Relaxed structures: P63/mmc Ru(0001) on Fm-3m BaS(100)

10 cells of Ru(0001) on 3 of BaS(100), with [1-100] along [011]; the film is strained by +0.4% and −3.4% in the plane and +0.9% along its normal. The learned potential PET-MAD placed the film on the substrate, for up to three pairs of terminations. DFT then relaxed up to 6 Å on each side of the interface, with the rest of the substrate held and the rest of the film rigid, and the same atoms of each slab alone.

The interface (Ba18Ru60S18), relaxed in r2SCAN+rVV10:
96
Lattice="4.517 0 0 0 13.551 0 0 0 43.2" pbc="T T F"
S 0.002 0.002 6.958
Ba 2.262 2.259 6.952
S 0.002 4.519 6.958
Ba 2.262 6.776 6.952
S 0.002 9.036 6.958
Ba 2.262 11.293 6.952
Ba 0.004 0.004 10.092
S 2.26 2.264 10.084
Ba 0.004 4.521 10.092
S 2.26 6.781 10.084
Ba 0.004 9.038 10.092
S 2.26 11.298 10.084
S 0 0 13.301
Ba 2.259 2.259 13.301
S 0 4.517 13.301
Ba 2.259 6.776 13.301
S 0 9.034 13.301
Ba 2.259 11.293 13.301
Ba 0 0 16.495
S 2.259 2.259 16.495
Ba 0 4.517 16.495
S 2.259 6.776 16.495
Ba 0 9.034 16.495
S 2.259 11.293 16.495
Ba 2.259 2.258 19.631
S 4.505 9.033 19.634
S 4.512 0.048 19.668
S 4.512 4.467 19.667
Ba 2.246 6.782 19.72
Ba 2.246 11.284 19.721
Ba 4.497 4.58 22.84
Ba 4.479 9.031 22.81
Ba 4.497 13.482 22.84
S 2.2 6.721 22.871
S 2.2 11.341 22.872
S 2.468 2.257 23.637
Ru 1.948 6.375 25.402
Ru 1.948 11.691 25.403
Ru 1.929 0.897 25.614
Ru 4.163 2.257 25.649
Ru 1.93 3.618 25.614
Ru 4.207 5.017 25.741
Ru 4.214 7.666 25.724
Ru 1.961 9.033 25.678
Ru 4.214 10.4 25.723
Ru 4.207 13.049 25.742
Ru 0.408 0.906 27.726
Ru 2.655 2.258 27.734
Ru 0.408 3.609 27.725
Ru 2.651 4.982 27.729
Ru 2.654 7.668 27.734
Ru 2.654 10.398 27.734
Ru 2.651 13.084 27.729
Ru 0.42 6.325 27.77
Ru 0.416 9.033 27.752
Ru 0.42 11.741 27.77
Ru 1.924 0.904 29.868
Ru 4.18 2.258 29.877
Ru 1.924 3.611 29.868
Ru 4.183 4.959 29.882
Ru 1.932 6.318 29.873
Ru 4.179 7.68 29.885
Ru 1.938 9.033 29.884
Ru 4.179 10.386 29.885
Ru 1.932 11.748 29.874
Ru 4.184 13.107 29.882
Ru 0.398 0.902 32.045
Ru 2.657 2.257 32.045
Ru 0.398 3.613 32.045
Ru 2.657 4.968 32.045
Ru 0.398 6.323 32.045
Ru 2.657 7.678 32.045
Ru 0.398 9.033 32.045
Ru 2.657 10.388 32.045
Ru 0.398 11.743 32.045
Ru 2.657 13.098 32.045
Ru 1.921 0.903 34.207
Ru 4.179 2.258 34.207
Ru 1.921 3.613 34.207
Ru 4.179 4.968 34.207
Ru 1.921 6.324 34.207
Ru 4.179 7.679 34.207
Ru 1.921 9.034 34.207
Ru 4.179 10.389 34.207
Ru 1.921 11.744 34.207
Ru 4.179 13.099 34.207
Ru 0.393 0.903 36.281
Ru 2.651 2.258 36.281
Ru 0.393 3.613 36.281
Ru 2.651 4.968 36.281
Ru 0.393 6.324 36.281
Ru 2.651 7.679 36.281
Ru 0.393 9.034 36.281
Ru 2.651 10.389 36.281
Ru 0.393 11.744 36.281
Ru 2.651 13.099 36.281

The strained slab of P63/mmc Ru(0001) alone (Ru60), relaxed in r2SCAN+rVV10:
60
Lattice="4.517 0 0 0 13.551 0 0 0 24" pbc="T T F"
Ru 1.914 0.903 6.684
Ru 4.173 2.257 6.684
Ru 1.914 3.613 6.684
Ru 4.173 4.967 6.684
Ru 1.914 6.323 6.684
Ru 4.173 7.678 6.684
Ru 1.914 9.033 6.684
Ru 4.173 10.388 6.684
Ru 1.914 11.743 6.684
Ru 4.173 13.098 6.684
Ru 0.385 0.902 8.754
Ru 2.643 2.257 8.754
Ru 0.385 3.612 8.754
Ru 2.643 4.968 8.754
Ru 0.385 6.323 8.754
Ru 2.643 7.678 8.754
Ru 0.385 9.033 8.754
Ru 2.643 10.388 8.754
Ru 0.385 11.743 8.754
Ru 2.643 13.098 8.754
Ru 1.911 0.902 10.894
Ru 4.169 2.257 10.895
Ru 1.911 3.612 10.894
Ru 4.169 4.968 10.895
Ru 1.911 6.323 10.894
Ru 4.169 7.678 10.895
Ru 1.911 9.033 10.894
Ru 4.169 10.388 10.895
Ru 1.911 11.743 10.894
Ru 4.169 13.098 10.895
Ru 0.391 0.902 13.067
Ru 2.65 2.257 13.067
Ru 0.391 3.613 13.067
Ru 2.65 4.968 13.067
Ru 0.391 6.323 13.067
Ru 2.65 7.678 13.067
Ru 0.391 9.033 13.067
Ru 2.65 10.388 13.067
Ru 0.391 11.743 13.067
Ru 2.65 13.098 13.067
Ru 1.914 0.903 15.229
Ru 4.172 2.258 15.229
Ru 1.914 3.613 15.229
Ru 4.172 4.968 15.229
Ru 1.914 6.324 15.229
Ru 4.172 7.679 15.229
Ru 1.914 9.034 15.229
Ru 4.172 10.389 15.229
Ru 1.914 11.744 15.229
Ru 4.172 13.099 15.229
Ru 0.386 0.903 17.302
Ru 2.644 2.258 17.302
Ru 0.386 3.613 17.302
Ru 2.644 4.968 17.302
Ru 0.386 6.324 17.302
Ru 2.644 7.679 17.302
Ru 0.386 9.034 17.302
Ru 2.644 10.389 17.302
Ru 0.386 11.744 17.302
Ru 2.644 13.099 17.302
